Relaxed structures: I4/mmm Rb2CaH4(001) on Pn-3m Cu2O(110)

4 cells of Rb2CaH4(001) on 3 of Cu2O(110), with [1-10] along [1-10]; the film is strained by +0.9% and −4.9% in the plane and +0.9% along its normal. The learned potential PET-MAD placed the film on the substrate, for up to three pairs of terminations. DFT then relaxed up to 6 Å on each side of the interface, with the rest of the substrate held and the rest of the film rigid, and the same atoms of each slab alone.

The interface (12 Ca, 96 Cu, 48 H, 48 O and 24 Rb atoms), relaxed in r2SCAN+rVV10:
228
Lattice="0 5.996 0 -12.7194 0 0 0 0 57.6" pbc="T T F"
Cu -10.902 3.002 6.9
Cu -6.662 3.002 6.9
Cu -2.422 3.002 6.9
O -10.474 0.005 7.582
O -6.235 0.005 7.582
O -1.995 0.005 7.582
O -12.67 3.002 7.553
O -8.43 3.002 7.553
O -4.191 3.002 7.553
Cu -9.356 1.411 7.711
Cu -5.117 1.411 7.711
Cu -0.877 1.411 7.711
Cu -9.355 4.595 7.715
Cu -5.115 4.595 7.715
Cu -0.875 4.595 7.715
Cu -11.576 0.005 9.029
Cu -7.337 0.005 9.029
Cu -3.097 0.005 9.029
Cu -11.796 2.997 9.216
Cu -7.556 2.997 9.216
Cu -3.316 2.997 9.216
O -12.669 0.005 10.529
O -8.429 0.005 10.529
O -4.189 0.005 10.529
Cu -9.479 1.518 10.572
Cu -5.24 1.518 10.572
Cu -1 1.518 10.572
O -10.566 3.004 10.596
O -6.327 3.004 10.596
O -2.087 3.004 10.596
Cu -9.476 4.486 10.567
Cu -5.236 4.486 10.567
Cu -0.996 4.486 10.567
Cu -11.659 0 12.051
Cu -7.42 0 12.051
Cu -3.18 0 12.051
Cu -11.659 2.998 12.051
Cu -7.42 2.998 12.051
Cu -3.18 2.998 12.051
O -10.6 0 13.55
O -6.36 0 13.55
O -2.12 0 13.55
Cu -9.54 1.499 13.55
Cu -5.3 1.499 13.55
Cu -1.06 1.499 13.55
O -8.48 2.998 13.55
O -4.24 2.998 13.55
O 0 2.998 13.55
Cu -9.54 4.497 13.55
Cu -5.3 4.497 13.55
Cu -1.06 4.497 13.55
Cu -11.659 0 15.049
Cu -7.42 0 15.049
Cu -3.18 0 15.049
Cu -11.659 2.998 15.049
Cu -7.42 2.998 15.049
Cu -3.18 2.998 15.049
O -8.48 0 16.548
O -4.24 0 16.548
O 0 0 16.548
Cu -9.54 1.499 16.548
Cu -5.3 1.499 16.548
Cu -1.06 1.499 16.548
O -10.6 2.998 16.548
O -6.36 2.998 16.548
O -2.12 2.998 16.548
Cu -9.54 4.497 16.548
Cu -5.3 4.497 16.548
Cu -1.06 4.497 16.548
Cu -11.659 0 18.047
Cu -7.42 0 18.047
Cu -3.18 0 18.047
Cu -11.659 2.998 18.047
Cu -7.42 2.998 18.047
Cu -3.18 2.998 18.047
O -10.6 0 19.546
O -6.36 0 19.546
O -2.12 0 19.546
Cu -9.54 1.499 19.546
Cu -5.3 1.499 19.546
Cu -1.06 1.499 19.546
O -8.48 2.998 19.546
O -4.24 2.998 19.546
O 0 2.998 19.546
Cu -9.54 4.497 19.546
Cu -5.3 4.497 19.546
Cu -1.06 4.497 19.546
Cu -11.659 0 21.045
Cu -7.42 0 21.045
Cu -3.18 0 21.045
Cu -11.659 2.998 21.045
Cu -7.42 2.998 21.045
Cu -3.18 2.998 21.045
O -8.48 0 22.544
O -4.24 0 22.544
O 0 0 22.544
Cu -9.54 1.499 22.544
Cu -5.3 1.499 22.544
Cu -1.06 1.499 22.544
O -10.6 2.998 22.544
O -6.36 2.998 22.544
O -2.12 2.998 22.544
Cu -9.54 4.497 22.544
Cu -5.3 4.497 22.544
Cu -1.06 4.497 22.544
Cu -11.659 0 24.043
Cu -7.42 0 24.043
Cu -3.18 0 24.043
Cu -11.659 2.998 24.043
Cu -7.42 2.998 24.043
Cu -3.18 2.998 24.043
O -10.485 0.001 25.438
O -2.149 0.009 25.544
Cu -9.455 1.513 25.521
Cu -5.347 1.495 25.533
Cu -1.092 1.514 25.464
O -4.294 3.004 25.494
O -0.02 3.007 25.517
Cu -9.455 4.486 25.52
Cu -5.346 4.513 25.532
Cu -1.091 4.501 25.465
O -6.425 0.006 25.59
O -8.392 2.999 25.593
Cu -11.589 0.007 26.89
Cu -3.267 0.015 27.024
Cu -11.66 3.006 27.015
Cu -3.273 3.01 27.021
Cu -7.501 0.004 27.099
Cu -7.352 3.01 27.117
O -0.163 0.019 28.178
Cu -1.24 1.512 28.161
Cu -1.241 4.523 28.163
Cu -9.582 1.543 28.334
Cu -9.581 4.464 28.339
Cu -5.281 1.518 28.454
O -10.664 3.004 28.53
O -2.212 3.017 28.542
Cu -5.282 4.522 28.454
O -8.565 0.007 28.625
O -4.228 0.022 28.571
O -6.317 3.02 28.61
Cu -7.026 0.028 29.753
Cu -3.437 3.022 29.928
Cu -0.145 0.022 29.985
Rb -12.303 3.022 30.805
H -6.426 0.04 31.164
Rb -3.48 0.027 31.2
Rb -6.909 3.033 31.232
H -4.081 3.025 31.276
Rb -9.778 0.036 31.418
H -0.079 0.023 31.451
H -9.685 3.042 31.478
H -1.903 1.495 33.545
H -1.881 4.549 33.548
Ca -6.599 0.037 33.609
H -11.404 1.524 33.604
H -8.208 1.503 33.637
H -5.03 1.538 33.597
Ca -3.444 3.033 33.558
H -5.012 4.548 33.583
H -11.386 4.564 33.618
H -8.198 4.559 33.642
Ca -0.285 0.035 33.663
Ca -9.793 3.036 33.651
Rb -9.8 0.037 35.796
Rb -3.44 0.037 35.796
Rb -6.62 3.035 35.796
Rb -0.261 3.035 35.796
H -6.618 0.037 35.907
H -0.258 0.037 35.907
H -9.798 3.035 35.907
H -3.438 3.035 35.907
H -9.798 0.038 38.703
H -3.438 0.038 38.703
H -6.618 3.036 38.703
H -0.258 3.036 38.703
Rb -6.621 0.036 38.814
Rb -0.261 0.036 38.814
Rb -9.8 3.034 38.814
Rb -3.441 3.034 38.814
Ca -9.801 0.037 41.014
Ca -3.442 0.037 41.014
H -11.388 1.54 41.015
H -8.21 1.532 41.015
H -5.029 1.54 41.015
H -1.85 1.532 41.015
Ca -6.622 3.034 41.014
Ca -0.262 3.034 41.014
H -11.389 4.53 41.015
H -8.209 4.538 41.015
H -5.03 4.53 41.015
H -1.849 4.538 41.015
Rb -6.62 0.037 43.215
Rb -0.261 0.037 43.215
Rb -9.8 3.035 43.215
Rb -3.44 3.035 43.215
H -9.798 0.037 43.326
H -3.438 0.037 43.326
H -6.618 3.035 43.326
H -0.258 3.035 43.326
H -6.618 0.038 46.122
H -0.258 0.038 46.122
H -9.798 3.036 46.122
H -3.438 3.036 46.122
Rb -9.8 0.036 46.233
Rb -3.441 0.036 46.233
Rb -6.621 3.034 46.233
Rb -0.261 3.034 46.233
Ca -6.621 0.038 48.43
Ca -0.262 0.038 48.43
H -11.388 1.535 48.412
H -8.21 1.539 48.413
H -5.028 1.535 48.412
H -1.851 1.539 48.413
Ca -9.801 3.036 48.43
Ca -3.442 3.036 48.43
H -11.39 4.537 48.413
H -8.208 4.533 48.412
H -5.031 4.537 48.413
H -1.849 4.533 48.412
Rb -9.8 0.031 50.651
H -6.612 0.03 50.731
Rb -3.44 0.031 50.651
H -0.253 0.03 50.731
H -9.792 3.028 50.731
Rb -6.62 3.029 50.651
H -3.432 3.028 50.731
Rb -0.26 3.029 50.651

The strained slab of I4/mmm Rb2CaH4(001) alone (12 Ca, 48 H and 24 Rb atoms), relaxed in r2SCAN+rVV10:
84
Lattice="0 5.996 0 -12.7194 0 0 0 0 33.6" pbc="T T F"
H -6.611 0.032 7.08
H -0.253 0.034 7.089
H -9.804 3.03 7.087
H -3.429 3.03 7.083
Rb -9.805 0.035 7.168
Rb -3.447 0.036 7.161
Rb -6.619 3.033 7.153
Rb -0.26 3.034 7.166
Ca -6.618 0.04 9.386
Ca -0.259 0.041 9.395
H -11.392 1.543 9.412
H -8.217 1.532 9.399
H -5.034 1.544 9.402
H -1.86 1.529 9.412
Ca -9.798 3.039 9.386
Ca -3.438 3.038 9.389
H -11.384 4.543 9.408
H -8.201 4.529 9.401
H -5.023 4.544 9.401
H -1.837 4.525 9.412
Rb -9.797 0.04 11.585
Rb -3.438 0.04 11.585
Rb -6.618 3.038 11.585
Rb -0.258 3.038 11.585
H -6.615 0.04 11.696
H -0.256 0.04 11.696
H -9.795 3.038 11.696
H -3.436 3.038 11.696
H -9.795 0.041 14.492
H -3.436 0.041 14.492
H -6.615 3.039 14.492
H -0.256 3.039 14.492
Rb -6.618 0.039 14.603
Rb -0.258 0.039 14.603
Rb -9.798 3.037 14.603
Rb -3.438 3.037 14.603
Ca -9.799 0.04 16.803
Ca -3.439 0.04 16.803
H -11.386 1.543 16.804
H -8.207 1.535 16.804
H -5.026 1.543 16.804
H -1.847 1.535 16.804
Ca -6.619 3.037 16.803
Ca -0.259 3.037 16.803
H -11.387 4.533 16.804
H -8.206 4.541 16.804
H -5.027 4.533 16.804
H -1.846 4.541 16.804
Rb -6.618 0.04 19.004
Rb -0.258 0.04 19.004
Rb -9.797 3.038 19.004
Rb -3.438 3.038 19.004
H -9.795 0.04 19.115
H -3.436 0.04 19.115
H -6.615 3.038 19.115
H -0.256 3.038 19.115
H -6.615 0.041 21.911
H -0.256 0.041 21.911
H -9.795 3.039 21.911
H -3.436 3.039 21.911
Rb -9.798 0.039 22.022
Rb -3.438 0.039 22.022
Rb -6.618 3.037 22.022
Rb -0.258 3.037 22.022
Ca -6.619 0.041 24.218
Ca -0.259 0.041 24.218
H -11.385 1.538 24.201
H -8.208 1.542 24.202
H -5.026 1.538 24.201
H -1.848 1.542 24.202
Ca -9.799 3.039 24.218
Ca -3.439 3.039 24.218
H -11.388 4.54 24.202
H -8.206 4.536 24.201
H -5.028 4.54 24.202
H -1.846 4.536 24.201
Rb -9.797 0.034 26.44
Rb -3.438 0.034 26.44
Rb -6.617 3.032 26.44
Rb -0.258 3.032 26.44
H -6.61 0.033 26.52
H -0.25 0.033 26.52
H -9.789 3.031 26.52
H -3.43 3.031 26.52
